Relaxed structures from a DFT study of these cases:
- Mg on Zn's site near the interface of amorphous HfO2 on amorphous InGaZn4O7
- Mg on Zn's site with added H near the interface of amorphous HfO2 on amorphous InGaZn4O7

They can include metastable forms and reference structures, such as a clean host or a free molecule. Learned potentials proposed many of the starting structures, and made any amorphous part.

A periodic cell (Ga11HHf40In11MgO157Zn43, charge +1), relaxed in r2SCAN:
264
Lattice="11 0 0 0 11 0 0 0 26.5684" pbc="T T T"
O 4.434 8.621 0.057
O 2.982 6.476 0.617
O 10.967 7.139 0.574
In 1.466 2.586 0.843
O 6.788 8.998 0.904
O 9.722 9.513 0.927
Zn 0.114 10.85 1.041
Zn 7.33 7.133 1.113
O 1.896 10.025 1.206
O 6.166 5.575 1.309
Zn 2.878 8.404 1.333
O 5.173 0.007 1.501
Zn 5.859 1.838 1.48
O 1.307 4.542 1.483
In 7.986 10.548 1.597
O 10.826 1.625 2.009
Zn 4.395 5.984 1.955
Zn 3.307 0.096 2.091
Zn 10.152 7.933 2.215
O 7.758 1.49 2.287
O 2.589 1.881 2.475
Zn 5.54 9.195 2.468
O 5.308 3.318 2.575
O 8.85 4.163 2.679
Zn 6.875 4.39 2.713
Ga 9.259 2.401 2.764
O 8.392 7.279 2.794
O 4.235 7.849 2.775
Zn 1.429 5.223 3.25
O 3.409 5.496 3.64
O 7.02 9.993 3.581
Zn 0.937 1.874 3.712
O 0.058 6.53 3.689
In 3.675 3.247 3.771
O 10.228 9.187 3.954
O 3.917 10.579 3.959
In 8.985 5.728 4.142
Zn 5.71 0.21 4.413
Zn 8.15 8.688 4.437
O 9.903 1.901 4.499
O 1.665 3.563 4.454
Ga 3.672 7.182 4.478
O 2.157 8.355 4.549
O 7.023 4.901 4.634
Zn 10.07 10.966 4.71
Ga 0.372 7.961 4.823
O 4.973 2.072 5.035
O 1.216 0.324 5.064
Ga 2.677 10.052 5.153
Zn 6.289 3.392 5.499
O 8.202 7.221 5.682
O 4.996 7.451 5.7
O 9.958 4.955 5.88
Zn 0.952 4.675 5.968
Zn 9.475 3.059 6.106
Zn 6.445 6.174 6.098
O 8.822 10.481 6.118
O 5.912 10.839 6.4
O 2.191 6.043 6.507
Ga 1.127 1.347 6.633
O 0.009 7.97 6.617
Zn 4.612 1.32 6.782
O 7.686 2.433 6.758
O 0.353 2.961 6.942
O 5.293 4.559 6.894
Zn 5.206 8.987 6.895
O 3.197 9.537 6.87
Ga 7.572 0.517 6.969
In 9.391 6.574 7.333
Zn 10.055 9.58 7.331
O 2.793 1.177 7.393
Zn 3.641 5.294 7.544
O 0.173 0.19 7.727
Zn 1.839 7.543 7.747
O 7.574 5.549 7.993
In 6.55 3.671 8.425
Ga 2.574 10.461 8.439
O 5.175 2.071 8.506
O 6.169 8.34 8.483
Zn 0.619 3.918 8.712
O 10.694 5.633 8.719
O 9.262 8.42 8.733
O 7.557 0.249 8.781
O 2.572 4.11 8.947
O 3.476 6.865 9.042
O 1.495 9.019 9.009
Zn 3.264 2.315 9.2
Ga 0.184 0.94 9.431
O 4.157 10.358 9.495
Zn 5.68 0.586 9.626
In 6.63 6.479 9.611
O 1.981 0.784 9.828
O 10.664 2.622 9.792
Zn 4.47 8.424 9.791
In 7.561 9.347 9.868
O 5.361 4.819 10.051
In 10.753 8.986 10.237
O 9.926 10.959 10.301
O 7.37 3.064 10.411
Zn 8.229 1.296 10.46
In 3.311 5.383 10.531
Ga 10.249 5.944 10.452
O 8.394 6.11 10.85
O 6.14 7.959 11.019
O 4.026 2.059 11.08
O 0.436 7.194 11.093
O 6.76 10.984 11.176
Zn 5.593 3.271 11.363
O 8.904 8.909 11.508
In 3.24 10.913 11.49
Zn 8.41 4.243 11.598
Zn 10.768 2.64 11.742
O 10.395 4.556 11.673
O 3.778 8.869 11.75
Mg 1.937 8.217 11.889
O 1.26 10.023 11.926
O 2.175 4.506 12.124
Zn 9.459 10.652 12.246
O 9.114 1.609 12.328
Zn 2.629 2.631 12.256
O 3.952 6.32 12.379
Zn 8.287 7.36 12.478
Ga 5.074 7.778 12.629
O 1.001 1.815 12.971
Zn 0.527 5.45 13.032
H 2.676 6.689 13.064
Zn 6.336 10.892 13.051
O 5.305 3.821 13.221
O 4.375 0.402 13.319
O 6.613 7.009 13.476
O 1.805 7.069 13.492
O 8.28 4.129 13.561
Zn 3.611 4.826 13.672
Zn 0.976 10.835 13.718
O 9.695 6.617 13.765
Ga 8.435 2.311 13.936
Zn 6.554 5.069 13.945
O 10.141 9.987 13.912
O 6.752 1.61 14.019
O 3.076 2.853 14.268
O 7.154 9.638 14.336
Zn 10.537 8.172 14.444
O 0.005 4.257 14.631
O 4.569 8.265 14.552
Hf 4.974 2.196 14.738
Zn 4.087 10.214 14.847
O 2.174 9.669 14.881
Hf 1.197 2.654 14.966
O 9.458 1.531 15.263
Hf 9.337 5.244 15.306
O 3.116 5.66 15.413
Hf 2.619 7.643 15.414
Hf 8.767 10.315 15.445
Hf 6.587 7.836 15.508
O 1.055 0.83 15.587
O 7.327 5.878 15.622
O 5.155 3.726 16.05
O 0.673 7.657 15.959
O 8.572 8.293 16.037
O 4.764 0.673 16.101
O 8.268 3.74 16.212
O 7.609 0.468 16.619
O 10.401 9.858 16.587
O 1.927 3.283 16.761
O 5.379 6.58 16.943
Hf 1.42 10.284 16.883
O 5.93 9.098 17.003
O 9.824 5.97 17.107
O 2.997 8.764 17.095
Hf 3.429 4.64 17.167
Hf 8.823 2.084 17.252
Hf 6.675 4.711 17.373
Hf 10.268 7.931 17.512
Hf 5.891 0.071 17.715
O 2.041 0.699 18.091
O 10.309 3.473 18.088
Hf 4.532 7.918 18.18
O 10.237 0.948 18.273
O 7.319 2.889 18.347
O 3.006 6.268 18.311
Hf 0.974 2.292 18.517
O 4.954 4.301 18.506
O 0.625 9.213 18.581
O 7.72 5.837 18.731
O 8.884 8.648 18.89
O 4.742 9.887 18.975
O 7.502 0.286 19.071
O 5.135 1.51 19.213
O 2.367 3.828 19.167
Hf 9.615 5.112 19.18
O 0.235 6.701 19.187
Hf 9.346 10.622 19.61
O 5.675 7.419 19.817
Hf 4.236 3.251 20.094
Hf 1.843 5.669 20.096
Hf 7.718 7.685 20.265
Hf 7.253 2.032 20.358
O 8.696 3.667 20.408
Hf 1.173 8.859 20.434
O 0.689 2.009 20.503
Hf 4.42 0.003 20.581
O 2.762 7.561 20.645
O 10.996 4.668 20.743
O 2.458 10.365 20.656
O 9.036 1.169 20.841
O 9.018 6.405 20.932
O 10.906 10.368 21.025
O 5.932 3.457 21.111
O 3.402 1.705 21.21
O 3.559 4.961 21.206
O 8.386 9.524 21.262
O 6.209 0.549 21.454
Hf 10.082 2.779 21.572
Hf 4.741 7.384 21.674
Hf 1.636 0.796 21.907
O 4.785 9.448 21.871
O 0.01 7.969 22.034
O 6.774 7.97 22.135
O 1.428 5.914 22.325
Hf 10.225 5.924 22.502
O 5.764 5.894 22.635
O 7.859 2.551 22.659
Hf 6.682 10.026 22.686
O 10.854 1.162 22.949
O 1.708 3.145 22.88
Hf 9.995 9.876 22.887
Hf 6.555 4.084 22.998
Hf 2.913 4.593 23.137
O 1.536 9.736 23.054
O 10.326 3.968 23.219
O 3.62 7.376 23.365
O 8.3 5.497 23.452
Hf 1.584 7.696 23.466
O 8.351 10.897 23.531
O 4.629 3.482 23.622
O 2.392 0.961 23.843
O 8.915 8.263 23.764
Hf 7.158 7.099 24.098
O 5.765 0.624 24.239
Hf 0.535 2.464 24.515
O 10.986 6.739 24.491
O 6.149 8.925 24.472
Hf 7.781 1.5 24.638
O 2.469 5.696 24.803
O 10.762 9.748 24.832
Hf 4.095 1.89 24.874
Zn 9.155 4.148 24.919
O 7.203 3.577 24.98
O 9.562 2.114 25.116
Hf 1.86 10.426 25.118
O 5.648 6.114 25.232
O 2.138 8.387 25.301
Hf 3.953 7.142 25.44
O 2.413 2.966 25.548
Hf 9.874 8.127 25.677
O 3.713 0.047 25.781
O 0.008 4.125 25.756
O 8.204 7.045 25.92
Hf 5.61 10.203 26.037
O 0.829 0.949 26.068
O 7.347 0.373 26.29
Zn 5.941 4.409 26.279
O 5.122 2.625 26.398
Hf 1.113 5.686 26.39

A periodic cell (Ga11HHf40In11MgO157Zn43, charge +1), relaxed in r2SCAN:
264
Lattice="11 0 0 0 11 0 0 0 26.5684" pbc="T T T"
O 4.397 8.61 0.132
O 10.953 7.11 0.548
O 2.96 6.465 0.652
In 1.478 2.504 0.854
O 6.78 8.965 0.91
O 9.721 9.488 0.874
Zn 7.339 7.102 1.106
Zn 0.159 10.777 1.052
O 6.178 5.542 1.316
Zn 5.901 1.789 1.434
Zn 2.863 8.358 1.436
O 1.293 4.469 1.477
O 1.869 9.958 1.471
O 5.174 10.972 1.527
In 7.993 10.509 1.58
O 10.859 1.562 2.027
Zn 4.424 5.999 1.963
Zn 3.33 0.046 2.158
Zn 10.165 7.913 2.173
O 7.797 1.434 2.314
O 2.627 1.844 2.483
Zn 5.542 9.134 2.494
O 5.398 3.235 2.59
O 8.902 4.115 2.669
Zn 6.927 4.355 2.692
Ga 9.299 2.351 2.771
O 8.422 7.241 2.782
O 4.245 7.793 2.864
Zn 1.468 5.164 3.224
O 3.448 5.413 3.611
O 7.048 9.944 3.58
Zn 0.983 1.821 3.719
In 3.731 3.203 3.741
O 0.108 6.495 3.652
O 10.248 9.161 3.916
O 3.989 10.564 4.017
In 9.049 5.69 4.117
Zn 5.789 0.223 4.38
O 1.714 3.51 4.443
Zn 8.195 8.647 4.419
O 9.947 1.864 4.516
O 7.097 4.86 4.624
Ga 3.631 7.048 4.577
O 2.188 8.335 4.567
Zn 10.112 10.928 4.711
Ga 0.4 7.944 4.764
O 5.025 2.044 5.036
O 1.262 0.279 5.091
Ga 2.73 10.014 5.167
Zn 6.361 3.346 5.467
O 8.272 7.181 5.67
O 5.044 7.365 5.713
Zn 1.039 4.662 5.918
O 10.043 4.937 5.864
Zn 9.55 3.046 6.104
Zn 6.527 6.125 6.081
O 8.889 10.406 6.126
O 2.356 6.067 6.279
O 5.999 10.835 6.395
Ga 1.175 1.323 6.642
O 0.087 7.925 6.574
Zn 5.36 8.976 6.727
Zn 4.659 1.289 6.766
O 7.757 2.405 6.759
O 0.446 2.963 6.928
O 5.355 4.489 6.876
O 3.277 9.469 6.886
Ga 7.674 0.491 6.961
In 9.472 6.547 7.316
Zn 10.18 9.545 7.345
O 2.844 1.111 7.408
Zn 3.706 5.277 7.448
Zn 1.975 7.635 7.547
O 0.127 0.249 7.723
O 7.644 5.491 7.967
O 6.345 8.335 8.342
In 6.585 3.622 8.411
O 5.211 2.007 8.516
Ga 2.651 10.431 8.468
Zn 0.645 3.869 8.706
O 10.71 5.566 8.729
O 9.392 8.374 8.741
O 7.667 0.248 8.786
O 3.49 6.865 8.833
O 2.607 4.119 8.88
O 1.482 9.039 8.883
Zn 3.304 2.329 9.195
Ga 0.213 0.913 9.444
Zn 4.627 8.322 9.402
Zn 5.731 0.514 9.596
In 6.753 6.42 9.589
O 4.186 10.234 9.59
O 2.024 0.762 9.832
O 10.682 2.592 9.813
In 7.702 9.313 9.788
O 5.354 4.855 10.02
In 10.908 8.931 10.288
O 7.356 3.093 10.426
In 3.314 5.47 10.42
O 10.079 10.871 10.399
Zn 8.208 1.317 10.493
Ga 10.296 5.882 10.464
O 8.445 6.094 10.873
O 6.047 7.899 10.855
O 4.021 2.108 11.083
O 0.508 7.113 11.092
O 6.812 10.962 11.157
Zn 5.573 3.347 11.377
H 5.334 9.618 11.379
O 8.913 8.847 11.489
In 3.224 0.047 11.559
Zn 8.417 4.244 11.638
O 10.419 4.524 11.729
Zn 10.761 2.595 11.77
O 1.597 9.778 11.973
O 2.234 4.638 12.065
O 3.686 6.823 12.094
Mg 2.006 7.876 12.131
O 4.765 9.58 12.166
O 9.083 1.587 12.326
Zn 2.66 2.758 12.303
Zn 9.357 10.6 12.257
Zn 8.324 7.342 12.533
Ga 5.148 7.79 12.636
O 1.061 1.758 12.922
Zn 0.497 5.474 13.106
Zn 6.209 10.935 13.071
O 5.144 4.037 13.167
O 4.136 0.661 13.47
O 6.59 6.993 13.451
O 8.216 4.131 13.57
Zn 3.478 5.124 13.573
Zn 1.008 10.796 13.689
O 1.388 7.148 13.787
O 6.614 1.726 13.877
Ga 8.351 2.312 13.926
O 9.585 6.639 13.874
O 10.172 9.951 13.879
Zn 6.501 5.048 14.034
O 2.983 3.04 14.286
O 7.102 9.652 14.279
Zn 10.733 8.121 14.366
O 10.94 4.234 14.632
O 4.498 8.268 14.571
Hf 4.852 2.279 14.714
O 2.178 9.712 14.909
Zn 4.066 10.284 14.914
Hf 1.147 2.652 14.968
O 9.383 1.53 15.226
Hf 9.289 5.239 15.353
O 3.102 5.725 15.393
Hf 2.557 7.687 15.432
Hf 8.722 10.334 15.377
Hf 6.517 7.863 15.526
O 0.994 0.824 15.57
O 7.287 5.902 15.643
O 5.117 3.817 16.031
O 4.735 0.789 16.126
O 8.446 8.355 16.096
O 8.199 3.737 16.224
O 0.652 7.917 16.182
O 7.526 0.494 16.529
O 10.241 9.975 16.619
O 1.876 3.295 16.752
O 5.814 9.161 16.943
Hf 1.298 10.274 16.882
O 5.361 6.627 16.971
Hf 3.391 4.655 17.134
O 9.812 6.025 17.119
O 2.922 8.811 17.17
Hf 8.736 2.061 17.266
Hf 6.626 4.73 17.396
Hf 10.098 8.024 17.494
Hf 5.863 0.116 17.704
O 1.958 0.703 18.067
O 10.265 3.518 18.068
Hf 4.474 7.953 18.192
O 10.194 1.024 18.287
O 2.962 6.27 18.275
O 7.262 2.918 18.36
Hf 0.927 2.314 18.504
O 4.898 4.305 18.497
O 7.695 5.845 18.743
O 0.334 9.384 18.662
O 8.729 8.692 18.902
O 7.544 0.367 18.987
O 4.782 9.892 18.991
O 5.104 1.512 19.215
O 2.333 3.834 19.162
Hf 9.582 5.124 19.191
O 0.251 6.825 19.279
Hf 9.378 10.617 19.583
O 5.634 7.422 19.826
Hf 4.197 3.249 20.089
Hf 1.831 5.686 20.078
Hf 7.663 7.696 20.297
Hf 7.231 2.023 20.36
O 8.671 3.662 20.404
Hf 1.089 8.803 20.399
O 0.666 2.01 20.503
O 2.754 7.576 20.598
O 2.409 10.333 20.566
Hf 4.37 10.991 20.573
O 10.973 4.676 20.727
O 9.015 1.146 20.852
O 8.99 6.416 20.937
O 5.897 3.448 21.107
O 10.893 10.368 21.062
O 3.349 1.692 21.191
O 3.551 4.992 21.183
O 8.365 9.528 21.278
O 6.183 0.523 21.426
Hf 10.059 2.76 21.563
Hf 4.692 7.393 21.672
Hf 1.598 0.736 21.858
O 4.71 9.457 21.9
O 10.962 7.998 22.056
O 6.713 7.997 22.156
O 1.402 5.949 22.308
Hf 10.21 5.91 22.486
O 5.738 5.896 22.633
O 7.818 2.532 22.659
Hf 6.597 10.045 22.726
O 10.848 1.166 22.945
O 1.716 3.24 22.944
Hf 9.892 9.877 22.854
Hf 6.534 4.082 22.986
O 1.645 9.727 23.006
Hf 2.936 4.671 23.136
O 10.294 3.956 23.201
O 8.268 5.493 23.44
O 3.566 7.294 23.36
Hf 1.538 7.713 23.469
O 4.614 3.49 23.633
O 8.288 10.894 23.559
O 2.375 0.994 23.794
O 8.839 8.271 23.777
Hf 7.108 7.085 24.099
O 5.724 0.594 24.228
Hf 0.533 2.47 24.501
O 10.951 6.723 24.47
O 6.056 8.893 24.504
Hf 7.75 1.512 24.654
O 10.785 9.677 24.74
O 2.448 5.681 24.849
Hf 4.066 1.889 24.861
Zn 9.135 4.148 24.904
O 7.184 3.582 24.976
Hf 1.849 10.431 25.015
O 9.541 2.097 25.101
O 5.601 6.109 25.249
O 2.146 8.41 25.291
Hf 3.912 7.156 25.469
O 2.394 2.92 25.588
Hf 9.851 8.101 25.645
O 10.977 4.111 25.738
O 3.667 0.032 25.778
O 8.188 7.004 25.909
O 0.816 0.883 26.054
Hf 5.56 10.183 26.066
O 7.287 0.387 26.314
Zn 5.911 4.4 26.271
O 5.116 2.602 26.384
Hf 1.095 5.636 26.41

A periodic cell (Ga11HHf40In11MgO157Zn43, charge +1), relaxed in HSE06:
264
Lattice="11 0 0 0 11 0 0 0 26.5684" pbc="T T T"
O 4.426 8.614 0.082
O 10.965 7.116 0.549
O 2.971 6.481 0.622
In 1.49 2.531 0.845
O 6.8 8.979 0.892
O 9.735 9.499 0.895
Zn 0.171 10.802 1.038
Zn 7.337 7.102 1.084
O 6.167 5.545 1.302
Zn 5.888 1.803 1.442
Zn 2.874 8.39 1.352
O 1.32 4.493 1.467
O 1.884 9.984 1.453
In 8.001 10.523 1.548
O 5.164 10.984 1.494
Zn 4.407 6.002 1.939
O 10.868 1.6 2.006
Zn 3.329 0.079 2.169
Zn 10.17 7.911 2.185
O 7.813 1.442 2.257
O 2.618 1.875 2.486
Zn 5.557 9.189 2.451
O 5.364 3.249 2.594
Ga 9.296 2.37 2.734
O 8.874 4.126 2.671
Zn 6.896 4.37 2.698
O 8.422 7.227 2.77
O 4.265 7.836 2.796
Zn 1.469 5.185 3.226
O 3.447 5.469 3.628
O 7.045 9.965 3.576
Zn 0.97 1.856 3.719
O 0.087 6.489 3.681
In 3.719 3.222 3.755
O 10.236 9.15 3.95
O 3.963 10.565 4.03
In 9.025 5.682 4.12
Zn 8.167 8.607 4.355
Zn 5.763 0.167 4.468
O 9.93 1.881 4.477
O 1.716 3.54 4.451
Ga 3.698 7.152 4.477
O 7.067 4.867 4.624
O 2.177 8.319 4.572
Zn 10.072 10.943 4.677
Ga 0.387 7.925 4.802
O 5 2.061 5.049
O 1.23 0.29 5.086
Ga 2.687 10.017 5.162
Zn 6.324 3.37 5.503
O 8.243 7.177 5.656
O 5.021 7.428 5.702
O 9.992 4.923 5.867
Zn 0.992 4.637 5.955
Zn 9.509 3.026 6.088
Zn 6.476 6.152 6.06
O 8.866 10.528 6.134
O 2.233 6.014 6.47
O 5.972 10.847 6.48
O 0.029 7.931 6.598
Ga 1.137 1.295 6.656
Zn 4.621 1.32 6.78
O 7.721 2.433 6.793
O 0.38 2.918 6.94
O 5.325 4.539 6.888
Zn 5.237 8.967 6.894
O 3.208 9.483 6.875
Ga 7.638 0.536 7.022
In 9.417 6.516 7.306
Zn 10.077 9.546 7.267
O 2.808 1.127 7.403
Zn 3.67 5.281 7.527
Zn 1.957 7.579 7.655
O 0.182 0.157 7.768
O 7.595 5.535 8.002
In 6.553 3.686 8.427
O 5.209 2.07 8.509
O 6.199 8.327 8.489
Ga 2.625 10.428 8.454
Zn 0.602 3.849 8.717
O 10.657 5.558 8.742
O 9.233 8.391 8.655
O 7.731 0.26 8.857
O 2.565 4.08 8.943
O 3.509 6.86 8.983
O 1.535 8.987 8.986
Zn 3.295 2.302 9.221
O 4.237 10.338 9.438
Zn 5.744 0.547 9.528
Ga 0.271 0.87 9.464
In 6.668 6.454 9.614
O 10.678 2.523 9.819
Zn 4.496 8.394 9.791
O 2.078 0.737 9.861
In 7.534 9.31 9.869
O 5.34 4.843 10.017
In 10.735 8.746 10.073
O 7.333 3.138 10.443
In 3.282 5.399 10.477
Ga 10.284 5.86 10.488
Zn 8.087 1.364 10.566
O 10.478 10.73 10.607
O 8.432 6.107 10.856
O 6.18 7.907 11.014
O 4.025 2.091 11.12
O 0.517 7.125 11.068
O 6.713 10.964 11.166
Zn 5.552 3.354 11.386
O 8.887 8.86 11.429
H 0.891 10.441 11.546
In 3.462 10.97 11.49
Zn 8.399 4.289 11.65
O 10.404 4.519 11.734
O 3.89 8.959 11.714
Zn 10.742 2.597 11.771
Mg 2.159 8.002 12.012
O 2.171 4.531 12.098
O 1.561 10.042 12.134
O 3.786 6.501 12.224
Zn 9.382 10.561 12.242
O 9.067 1.546 12.295
Zn 2.623 2.667 12.316
Zn 8.234 7.366 12.502
Ga 5.065 7.783 12.618
O 0.983 1.821 13.017
Zn 0.585 5.493 13.063
Zn 6.311 10.924 13.077
O 5.201 3.947 13.212
O 4.382 0.439 13.371
O 6.536 6.988 13.493
O 8.251 4.128 13.582
Zn 3.528 5.058 13.575
O 1.449 7.261 13.659
O 9.555 6.677 13.844
O 6.693 1.696 13.933
Ga 8.4 2.312 13.918
O 10.171 9.966 13.888
Zn 0.947 10.928 13.893
Zn 6.522 5.05 14.036
O 3.045 2.886 14.29
Zn 10.76 8.123 14.283
O 7.16 9.623 14.261
O 4.511 8.3 14.532
O 0.005 4.319 14.65
Hf 4.935 2.268 14.73
Zn 4.096 10.257 14.926
Hf 1.187 2.721 15.008
O 2.175 9.784 14.98
O 9.411 1.531 15.22
Hf 9.32 5.283 15.333
O 3.083 5.726 15.385
Hf 2.542 7.698 15.362
Hf 8.752 10.302 15.407
Hf 6.538 7.847 15.508
O 0.989 0.927 15.701
O 7.314 5.901 15.659
O 5.171 3.802 16.019
O 4.773 0.768 16.112
O 0.654 7.806 16.107
O 8.462 8.353 16.119
O 8.261 3.761 16.225
O 7.587 0.472 16.568
O 10.323 9.936 16.586
O 1.939 3.35 16.777
O 5.349 6.599 16.943
O 5.826 9.147 16.926
Hf 1.358 10.3 16.94
Hf 3.442 4.703 17.14
O 9.82 6.017 17.138
O 2.93 8.771 17.145
Hf 8.804 2.079 17.236
Hf 6.669 4.71 17.39
Hf 10.16 8.008 17.478
Hf 5.894 0.102 17.705
O 2.027 0.719 18.121
O 10.303 3.502 18.064
Hf 4.493 7.948 18.163
O 10.218 0.998 18.283
O 7.295 2.874 18.326
O 3.006 6.269 18.326
Hf 0.964 2.32 18.512
O 4.935 4.283 18.487
O 0.414 9.351 18.635
O 7.706 5.83 18.749
O 8.796 8.67 18.908
O 7.527 0.302 19.028
O 4.776 9.892 18.965
O 5.133 1.503 19.214
O 2.355 3.829 19.188
Hf 9.599 5.118 19.19
O 0.287 6.817 19.286
Hf 9.377 10.613 19.586
O 5.654 7.436 19.811
Hf 4.216 3.241 20.081
Hf 1.853 5.679 20.095
Hf 7.239 2.005 20.339
Hf 7.69 7.686 20.279
O 8.688 3.644 20.374
Hf 1.107 8.79 20.403
O 0.668 2.01 20.501
O 2.756 7.566 20.642
O 2.429 10.317 20.59
Hf 4.386 10.982 20.561
O 10.979 4.673 20.728
O 9.021 1.14 20.84
O 9.011 6.403 20.923
O 10.902 10.35 21.046
O 5.919 3.434 21.097
O 3.363 1.68 21.169
O 3.575 4.98 21.188
O 8.382 9.518 21.275
O 6.186 0.524 21.428
Hf 10.054 2.752 21.561
Hf 4.72 7.387 21.66
Hf 1.609 0.738 21.846
O 4.747 9.446 21.878
O 6.741 7.982 22.137
O 10.982 7.978 22.055
O 1.418 5.93 22.311
Hf 10.23 5.901 22.473
O 7.853 2.538 22.643
O 5.763 5.893 22.628
Hf 6.633 10.034 22.698
O 10.866 1.164 22.934
O 1.739 3.229 22.942
Hf 9.926 9.863 22.855
Hf 6.555 4.078 22.968
O 1.611 9.723 23.008
Hf 2.954 4.659 23.133
O 10.316 3.952 23.193
O 3.591 7.297 23.349
O 8.292 5.492 23.428
Hf 1.561 7.7 23.459
O 8.315 10.888 23.539
O 4.633 3.488 23.623
O 2.392 0.984 23.778
O 8.87 8.268 23.774
Hf 7.137 7.085 24.085
O 5.751 0.602 24.222
Hf 0.551 2.469 24.493
O 10.977 6.728 24.474
O 6.096 8.901 24.474
Hf 7.772 1.504 24.63
O 2.466 5.688 24.833
O 10.789 9.687 24.759
Hf 4.082 1.886 24.851
Zn 9.155 4.136 24.889
O 7.199 3.574 24.95
Hf 1.858 10.435 25.002
O 9.558 2.104 25.09
O 5.625 6.117 25.233
O 2.164 8.413 25.273
Hf 3.935 7.153 25.441
O 2.414 2.916 25.582
Hf 9.87 8.103 25.645
O 3.688 0.028 25.741
O 0.005 4.109 25.735
O 8.208 7.009 25.899
O 0.84 0.897 26.042
Hf 5.585 10.191 26.034
Zn 5.928 4.399 26.247
O 7.315 0.373 26.281
O 5.13 2.602 26.371
Hf 1.107 5.648 26.392
